Relaxed crystal structures

TiVCrC (P4/nmm), relaxed in r2SCAN:
{"group": "P4/nmm", "origin": 2, "cell": {"a": 3.038, "c": 10.266}, "sites": [["Ti", "2c", 0.25, 0.25, 0.8992], ["C", "2c", 0.25, 0.25, 0.1057], ["Cr", "2c", 0.25, 0.25, 0.2975], ["V", "2c", 0.25, 0.25, 0.5757]]}

Ti2VMn2C2 (I4/mmm), relaxed in r2SCAN:
{"group": "I4/mmm", "cell": {"a": 3.065, "c": 17.665}, "sites": [["V", "2a", 0, 0, 0], ["Mn", "4e", 0, 0, 0.4223], ["C", "4e", 0, 0, 0.3112], ["Ti", "4e", 0, 0, 0.1922]]}

TiVMnC (I4mm), relaxed in r2SCAN:
{"group": "I4mm", "cell": {"a": 3.043, "c": 10.212}, "sites": [["C", "2a", 0, 0, 0], ["Ti", "2a", 0, 0, 0.501], ["Mn", "2a", 0, 0, 0.1901], ["V", "2a", 0, 0, 0.8044]]}

TiMn2C (I4/mmm), relaxed in r2SCAN:
{"group": "I4/mmm", "cell": {"a": 3.054, "c": 10.286}, "sites": [["C", "2a", 0, 0, 0], ["Ti", "2b", 0, 0, 0.5], ["Mn", "4e", 0, 0, 0.1898]]}

TiCrMnC (P4/nmm), relaxed in r2SCAN:
{"group": "P4/nmm", "origin": 2, "cell": {"a": 3.068, "c": 10.199}, "sites": [["Ti", "2c", 0.25, 0.25, 0.8997], ["C", "2c", 0.25, 0.25, 0.1051], ["Cr", "2c", 0.25, 0.25, 0.3005], ["Mn", "2c", 0.25, 0.25, 0.584]]}

TiCrMnC (P4/nmm), relaxed in r2SCAN:
{"group": "P4/nmm", "origin": 2, "cell": {"a": 3.051, "c": 10.328}, "sites": [["Ti", "2c", 0.25, 0.25, 0.9013], ["C", "2c", 0.25, 0.25, 0.1051], ["Mn", "2c", 0.25, 0.25, 0.2942], ["Cr", "2c", 0.25, 0.25, 0.5727]]}

TiCrMnC (P4/nmm), relaxed in r2SCAN:
{"group": "P4/nmm", "origin": 2, "cell": {"a": 3.058, "c": 20.602}, "sites": [["Ti", "2c", 0.25, 0.25, 0.0515], ["Ti", "2c", 0.25, 0.25, 0.8462], ["C", "2c", 0.25, 0.25, 0.9471], ["C", "2c", 0.25, 0.25, 0.1585], ["Cr", "2c", 0.25, 0.25, 0.2552], ["Cr", "2c", 0.25, 0.25, 0.5377], ["Mn", "2c", 0.25, 0.25, 0.6888], ["Mn", "2c", 0.25, 0.25, 0.3949]]}

TiCrMnC (P4/nmm), relaxed in PBEsol:
{"group": "P4/nmm", "origin": 2, "cell": {"a": 2.972, "c": 9.713}, "sites": [["Ti", "2c", 0.25, 0.25, 0.8932], ["C", "2c", 0.25, 0.25, 0.1121], ["Cr", "2c", 0.25, 0.25, 0.3089], ["Mn", "2c", 0.25, 0.25, 0.5824]]}
